Relaxed structures from a DFT study of Ti at the Σ7 (0001) twist grain boundary in hcp Ru

They can include metastable forms and reference structures, such as a clean host or a free molecule. Learned potentials proposed many of the starting structures, and made any amorphous part.

A slab (Ru251Ti), relaxed in r2SCAN with the first 42 atoms held:
252
Lattice="12.3917 0 0 -6.1959 10.7316 0 0 0 36.44" pbc="T T F"
Ru -0.404 1.616 17.037
Ru 4.999 2.562 17.022
Ru 7.678 3.186 17.038
Ru 5.791 5.193 17.037
Ru -1.197 6.139 17.022
Ru 1.482 6.764 17.038
Ru -0.404 8.771 17.037
Ru 4.999 9.717 17.022
Ru -4.714 10.341 17.038
Ru 4.094 0.047 17.108
Ru 6.776 0.592 17.065
Ru 9.41 1.075 17.054
Ru 2.312 2.092 17.068
Ru 10.29 3.625 17.108
Ru 0.58 4.17 17.065
Ru 3.214 4.652 17.054
Ru 8.508 5.67 17.068
Ru 4.094 7.202 17.108
Ru 6.776 7.747 17.065
Ru -2.982 8.229 17.054
Ru 2.312 9.247 17.068
Ru 2.089 3.521 19.33
Ru 8.285 7.098 19.33
Ru 2.089 10.676 19.33
Ru 5.636 0.456 19.384
Ru 2.968 0.955 19.371
Ru 0.403 1.478 19.4
Ru 10.098 1.994 19.373
Ru 7.394 2.418 19.402
Ru 4.719 3.048 19.416
Ru -0.56 4.034 19.384
Ru 9.164 4.532 19.371
Ru 6.599 5.055 19.4
Ru 3.901 5.571 19.373
Ru 1.198 5.995 19.402
Ru -1.477 6.625 19.416
Ru 5.636 7.611 19.384
Ru 2.968 8.11 19.371
Ru 0.403 8.633 19.4
Ru -2.294 9.148 19.373
Ru -4.998 9.573 19.402
Ru 4.719 10.202 19.416
Ru 8.225 0.06 6.501
Ru 10.879 0.57 6.504
Ru 1.144 1.085 6.503
Ru 3.799 1.595 6.503
Ru 6.457 2.104 6.504
Ru 9.109 2.615 6.502
Ru -0.624 3.126 6.502
Ru 2.029 3.637 6.501
Ru 4.684 4.148 6.504
Ru 7.34 4.662 6.503
Ru -2.397 5.172 6.503
Ru 0.261 5.681 6.504
Ru 2.913 6.192 6.502
Ru 5.572 6.703 6.502
Ru 8.225 7.215 6.501
Ru -1.512 7.725 6.504
Ru 1.144 8.239 6.503
Ru 3.799 8.75 6.503
Ru 6.457 9.258 6.504
Ru -3.283 9.769 6.502
Ru -0.624 10.28 6.502
Ru 4.096 0.061 8.549
Ru 6.75 0.573 8.547
Ru 9.407 1.085 8.546
Ru -0.33 1.594 8.545
Ru 2.326 2.105 8.547
Ru 4.98 2.617 8.545
Ru 7.637 3.128 8.545
Ru -2.1 3.638 8.549
Ru 0.554 4.15 8.547
Ru 3.211 4.662 8.546
Ru 5.866 5.172 8.545
Ru 8.522 5.682 8.547
Ru -1.215 6.194 8.545
Ru 1.441 6.705 8.545
Ru 4.096 7.215 8.549
Ru 6.75 7.727 8.547
Ru -2.985 8.239 8.546
Ru -0.33 8.749 8.545
Ru 2.326 9.259 8.547
Ru 4.981 9.771 8.545
Ru -4.755 10.282 8.545
Ru 8.225 0.061 10.673
Ru 10.88 0.573 10.687
Ru 1.145 1.083 10.684
Ru 3.799 1.593 10.679
Ru 6.455 2.105 10.685
Ru 9.112 2.616 10.68
Ru -0.627 3.128 10.679
Ru 2.03 3.638 10.673
Ru 4.685 4.151 10.687
Ru 7.341 4.66 10.684
Ru -2.397 5.171 10.679
Ru 0.259 5.682 10.685
Ru 2.916 6.193 10.68
Ru 5.569 6.706 10.679
Ru -4.166 7.216 10.673
Ru -1.511 7.728 10.687
Ru 1.145 8.237 10.684
Ru 3.799 8.748 10.679
Ru 6.455 9.259 10.685
Ru -3.28 9.771 10.68
Ru -0.627 10.283 10.679
Ru 4.097 0.061 12.846
Ru 6.753 0.573 12.835
Ru 9.404 1.085 12.837
Ru -0.337 1.596 12.832
Ru 2.327 2.106 12.836
Ru 4.985 2.612 12.83
Ru 7.638 3.136 12.832
Ru -2.099 3.638 12.846
Ru 0.557 4.15 12.835
Ru 3.208 4.662 12.837
Ru 5.859 5.173 12.833
Ru 8.523 5.683 12.836
Ru -1.211 6.19 12.83
Ru 1.442 6.713 12.832
Ru 4.097 7.215 12.846
Ru 6.752 7.728 12.835
Ru -2.988 8.239 12.837
Ru -0.337 8.75 12.832
Ru 2.327 9.26 12.836
Ru 4.985 9.767 12.831
Ru -4.753 10.291 12.832
Ru 8.224 0.058 14.925
Ru 2.028 3.635 14.925
Ru 8.224 7.212 14.925
Ru 10.87 0.56 14.966
Ru 1.135 1.103 14.961
Ru 3.793 1.587 14.961
Ru 6.476 2.105 14.961
Ru 9.116 2.617 14.969
Ru -0.622 3.14 14.962
Ru 4.675 4.138 14.966
Ru 7.33 4.68 14.962
Ru -2.403 5.164 14.961
Ru 0.28 5.682 14.961
Ru 2.921 6.193 14.969
Ru 5.574 6.717 14.962
Ru -1.521 7.715 14.966
Ru 1.134 8.257 14.961
Ru 3.793 8.741 14.961
Ru 6.476 9.26 14.961
Ru -3.276 9.771 14.969
Ru -0.622 10.295 14.962
Ru 1.524 0.431 21.477
Ru 11.257 0.978 21.477
Ru 8.607 1.468 21.478
Ru 5.921 1.979 21.472
Ru 3.272 2.49 21.479
Ru 0.629 3.009 21.482
Ru 10.359 3.515 21.514
Ru 7.719 4.008 21.477
Ru 5.062 4.556 21.476
Ru 2.408 5.047 21.477
Ru -0.274 5.558 21.472
Ru -2.924 6.068 21.476
Ru 6.825 6.586 21.469
Ru 4.163 7.093 21.513
Ru 1.522 7.584 21.478
Ru -1.133 8.133 21.477
Ru -3.787 8.622 21.476
Ru 5.921 9.133 21.471
Ru 3.271 9.646 21.478
Ru 0.629 10.164 21.469
Ru -2.034 10.672 21.515
Ru 5.643 0.445 23.604
Ru 2.988 0.963 23.609
Ru 0.342 1.468 23.606
Ru 10.071 1.983 23.61
Ru 7.411 2.486 23.606
Ru 4.758 3.008 23.607
Ru 2.102 3.518 23.592
Ru -0.553 4.024 23.601
Ru 9.184 4.538 23.6
Ru 6.536 5.045 23.605
Ru 3.874 5.561 23.603
Ru 1.215 6.063 23.614
Ru -1.439 6.59 23.607
Ru -4.093 7.094 23.591
Ru 5.642 7.601 23.6
Ru 2.988 8.116 23.602
Ru 0.341 8.624 23.608
Ru -2.322 9.137 23.604
Ru -4.98 9.64 23.605
Ru 4.753 10.163 23.607
Ru 2.101 10.671 23.594
Ru 1.517 0.453 25.744
Ru 11.244 0.964 25.745
Ru -0.253 5.56 25.743
Ru 8.598 1.472 25.766
Ru 5.941 1.98 25.753
Ru 3.28 2.488 25.751
Ru 0.627 3.006 25.779
Ru 10.364 3.51 25.757
Ru 7.708 4.027 25.753
Ru 5.05 4.537 25.752
Ru 2.393 5.051 25.751
Ru -2.912 6.07 25.757
Ru 6.824 6.583 25.755
Ru 4.167 7.095 25.763
Ru 1.511 7.601 25.762
Ru -1.143 8.118 25.755
Ru -3.797 8.624 25.757
Ru 5.938 9.139 25.75
Ru 3.279 9.647 25.76
Ru 0.627 10.161 25.763
Ru -2.031 10.673 25.773
Ru 5.643 0.448 27.895
Ru 2.982 0.967 27.906
Ru 0.337 1.481 27.899
Ru 10.078 1.983 27.906
Ru 7.418 2.494 27.891
Ru 4.764 3.003 27.888
Ru 2.095 3.514 27.894
Ru -0.543 4.021 27.898
Ru 9.183 4.541 27.884
Ru 6.528 5.049 27.883
Ru 3.876 5.559 27.884
Ru 1.215 6.063 27.908
Ru -1.438 6.587 27.888
Ru -4.093 7.092 27.879
Ru 5.646 7.604 27.882
Ru 2.987 8.113 27.889
Ru 0.335 8.626 27.896
Ru -2.324 9.139 27.89
Ru -4.979 9.645 27.886
Ru 4.755 10.155 27.888
Ru 2.103 10.672 27.892
Ru 1.533 0.398 29.941
Ru 11.213 0.922 29.942
Ru 5.927 1.971 29.938
Ru 3.338 2.485 29.943
Ru 10.31 3.525 29.943
Ru 7.72 4.036 29.935
Ru 5.045 4.542 29.925
Ru 2.433 5.092 29.942
Ru -0.277 5.613 29.943
Ru -2.908 6.063 29.926
Ru 6.823 6.582 29.931
Ru 4.17 7.079 29.937
Ru 1.511 7.591 29.948
Ru -1.128 8.116 29.939
Ru -3.81 8.632 29.937
Ru 5.942 9.144 29.925
Ru 3.28 9.663 29.94
Ru 0.627 10.16 29.938
Ru 8.607 1.479 29.95
Ti 0.625 3.003 30.02
Ru -2.038 10.68 29.951

A slab (Ru251Ti), relaxed in r2SCAN with the first 42 atoms held:
252
Lattice="12.3917 0 0 -6.1959 10.7316 0 0 0 36.44" pbc="T T F"
Ru -0.404 1.616 17.037
Ru 4.999 2.562 17.022
Ru 7.678 3.186 17.038
Ru 5.791 5.193 17.037
Ru -1.197 6.139 17.022
Ru 1.482 6.764 17.038
Ru -0.404 8.771 17.037
Ru 4.999 9.717 17.022
Ru -4.714 10.341 17.038
Ru 4.094 0.047 17.108
Ru 6.776 0.592 17.065
Ru 9.41 1.075 17.054
Ru 2.312 2.092 17.068
Ru 10.29 3.625 17.108
Ru 0.58 4.17 17.065
Ru 3.214 4.652 17.054
Ru 8.508 5.67 17.068
Ru 4.094 7.202 17.108
Ru 6.776 7.747 17.065
Ru -2.982 8.229 17.054
Ru 2.312 9.247 17.068
Ru 2.089 3.521 19.33
Ru 8.285 7.098 19.33
Ru 2.089 10.676 19.33
Ru 5.636 0.456 19.384
Ru 2.968 0.955 19.371
Ru 0.403 1.478 19.4
Ru 10.098 1.994 19.373
Ru 7.394 2.418 19.402
Ru 4.719 3.048 19.416
Ru -0.56 4.034 19.384
Ru 9.164 4.532 19.371
Ru 6.599 5.055 19.4
Ru 3.901 5.571 19.373
Ru 1.198 5.995 19.402
Ru -1.477 6.625 19.416
Ru 5.636 7.611 19.384
Ru 2.968 8.11 19.371
Ru 0.403 8.633 19.4
Ru -2.294 9.148 19.373
Ru -4.998 9.573 19.402
Ru 4.719 10.202 19.416
Ru 8.226 0.059 6.5
Ru 10.88 0.57 6.504
Ru 1.145 1.084 6.503
Ru 3.8 1.594 6.502
Ru 6.457 2.103 6.504
Ru 9.11 2.614 6.502
Ru -0.623 3.125 6.502
Ru 2.03 3.636 6.501
Ru 4.684 4.147 6.504
Ru 7.341 4.661 6.503
Ru -2.396 5.171 6.502
Ru 0.261 5.68 6.504
Ru 2.914 6.191 6.502
Ru 5.573 6.702 6.502
Ru 8.226 7.214 6.5
Ru -1.512 7.724 6.504
Ru 1.145 8.238 6.503
Ru 3.8 8.748 6.502
Ru 6.457 9.257 6.504
Ru -3.282 9.768 6.502
Ru -0.623 10.279 6.502
Ru 4.096 0.06 8.549
Ru 6.751 0.572 8.547
Ru 9.407 1.084 8.546
Ru -0.33 1.594 8.545
Ru 2.326 2.104 8.547
Ru 4.981 2.616 8.544
Ru 7.637 3.127 8.545
Ru -2.1 3.637 8.549
Ru 0.555 4.149 8.547
Ru 3.212 4.661 8.546
Ru 5.866 5.171 8.545
Ru 8.522 5.681 8.547
Ru -1.215 6.193 8.544
Ru 1.441 6.704 8.545
Ru 4.096 7.215 8.549
Ru 6.751 7.726 8.547
Ru -2.984 8.238 8.546
Ru -0.33 8.748 8.545
Ru 2.326 9.259 8.547
Ru 4.981 9.77 8.544
Ru -4.755 10.281 8.545
Ru 8.226 0.061 10.673
Ru 10.881 0.573 10.687
Ru 1.146 1.082 10.684
Ru 3.799 1.593 10.679
Ru 6.456 2.104 10.685
Ru 9.112 2.615 10.68
Ru -0.626 3.128 10.679
Ru 2.03 3.638 10.673
Ru 4.685 4.15 10.686
Ru 7.342 4.66 10.684
Ru -2.397 5.17 10.679
Ru 0.26 5.681 10.685
Ru 2.916 6.193 10.68
Ru 5.57 6.705 10.679
Ru -4.166 7.215 10.673
Ru -1.511 7.727 10.686
Ru 1.146 8.237 10.684
Ru 3.799 8.747 10.679
Ru 6.456 9.258 10.685
Ru -3.279 9.77 10.68
Ru -0.626 10.282 10.679
Ru 4.097 0.06 12.846
Ru 6.753 0.573 12.835
Ru 9.404 1.084 12.837
Ru -0.337 1.596 12.832
Ru 2.327 2.105 12.836
Ru 4.985 2.612 12.831
Ru 7.639 3.136 12.832
Ru -2.099 3.638 12.846
Ru 0.557 4.15 12.835
Ru 3.208 4.662 12.837
Ru 5.859 5.173 12.832
Ru 8.523 5.682 12.836
Ru -1.211 6.189 12.83
Ru 1.443 6.713 12.832
Ru 4.097 7.215 12.846
Ru 6.753 7.727 12.835
Ru -2.988 8.239 12.837
Ru -0.337 8.75 12.832
Ru 2.327 9.26 12.836
Ru 4.985 9.767 12.83
Ru -4.753 10.29 12.832
Ru 8.224 0.057 14.926
Ru 2.029 3.635 14.925
Ru 8.225 7.212 14.926
Ru 10.871 0.56 14.966
Ru 1.135 1.103 14.961
Ru 3.792 1.586 14.961
Ru 6.476 2.105 14.961
Ru 9.116 2.616 14.968
Ru -0.622 3.14 14.962
Ru 4.675 4.138 14.966
Ru 7.331 4.679 14.961
Ru -2.403 5.163 14.961
Ru 0.28 5.682 14.961
Ru 2.921 6.193 14.969
Ru 5.574 6.717 14.962
Ru -1.521 7.715 14.966
Ru 1.135 8.257 14.961
Ru 3.793 8.741 14.961
Ru 6.476 9.259 14.961
Ru -3.275 9.771 14.969
Ru -0.622 10.294 14.961
Ru 1.522 0.431 21.484
Ru 11.257 0.978 21.474
Ru 8.604 1.468 21.477
Ru 5.922 1.979 21.47
Ru 3.27 2.494 21.481
Ru 0.632 3.009 21.473
Ru 10.356 3.517 21.51
Ru 7.718 4.008 21.477
Ru 5.062 4.555 21.483
Ru 2.408 5.043 21.481
Ru -0.275 5.557 21.478
Ru -2.925 6.069 21.478
Ru 6.825 6.586 21.47
Ru 4.164 7.096 21.51
Ru 1.523 7.587 21.475
Ru -1.134 8.133 21.476
Ru -3.787 8.622 21.477
Ru 5.921 9.134 21.471
Ru 3.271 9.647 21.478
Ru 0.63 10.164 21.47
Ru -2.032 10.669 21.51
Ru 5.644 0.445 23.599
Ru 2.987 0.959 23.594
Ru 0.34 1.465 23.599
Ru 10.067 1.984 23.601
Ru 7.412 2.487 23.606
Ru 4.759 3.012 23.601
Ru 2.102 3.517 23.621
Ru -0.556 4.026 23.593
Ru 9.182 4.539 23.602
Ru 6.537 5.046 23.608
Ru 3.876 5.562 23.596
Ru 1.211 6.067 23.599
Ru -1.441 6.588 23.61
Ru -4.094 7.094 23.594
Ru 5.643 7.603 23.601
Ru 2.989 8.118 23.6
Ru 0.34 8.625 23.606
Ru -2.321 9.136 23.604
Ru -4.982 9.64 23.608
Ru 4.754 10.163 23.608
Ru 2.102 10.672 23.592
Ru 3.287 2.489 25.739
Ru 0.619 3.003 25.738
Ru 2.398 5.057 25.74
Ru 1.513 0.46 25.757
Ru 11.246 0.963 25.755
Ru 8.597 1.472 25.762
Ru 5.937 1.981 25.753
Ru -2.029 3.516 25.767
Ru 7.707 4.027 25.757
Ru 5.043 4.536 25.756
Ru -0.252 5.554 25.754
Ru -2.916 6.071 25.76
Ru 6.823 6.584 25.759
Ru 4.166 7.094 25.766
Ru 1.514 7.606 25.756
Ru -1.143 8.116 25.755
Ru -3.798 8.625 25.761
Ru 5.937 9.139 25.754
Ru 3.279 9.644 25.762
Ru 0.624 10.165 25.76
Ru -2.028 10.671 25.766
Ru 5.645 0.448 27.896
Ru 2.986 0.948 27.895
Ru 0.33 1.458 27.897
Ru 10.065 1.984 27.896
Ru 7.414 2.49 27.897
Ru 4.772 3.011 27.898
Ti 2.102 3.517 27.949
Ru -0.564 4.036 27.897
Ru 9.184 4.539 27.892
Ru 6.529 5.048 27.89
Ru 3.886 5.566 27.896
Ru 1.205 6.081 27.898
Ru -1.437 6.584 27.891
Ru -4.094 7.094 27.884
Ru 5.644 7.605 27.893
Ru 2.99 8.119 27.895
Ru 0.336 8.63 27.897
Ru -2.323 9.138 27.892
Ru -4.981 9.649 27.89
Ru 4.754 10.161 27.897
Ru 2.102 10.671 27.89
Ru 1.514 0.441 29.932
Ru 11.244 0.957 29.938
Ru 8.593 1.473 29.943
Ru 5.945 1.984 29.938
Ru 10.354 3.526 29.94
Ru 7.707 4.03 29.937
Ru 5.061 4.547 29.932
Ru 2.398 5.064 29.95
Ru -0.269 5.566 29.931
Ru -2.913 6.077 29.937
Ru 6.826 6.581 29.937
Ru 4.18 7.097 29.94
Ru 1.509 7.612 29.939
Ru -1.144 8.115 29.937
Ru -3.803 8.626 29.937
Ru 5.94 9.139 29.936
Ru 3.28 9.651 29.942
Ru 0.629 10.163 29.943
Ru -2.033 10.659 29.94
Ru 3.292 2.488 29.95
Ru 0.615 3 29.951
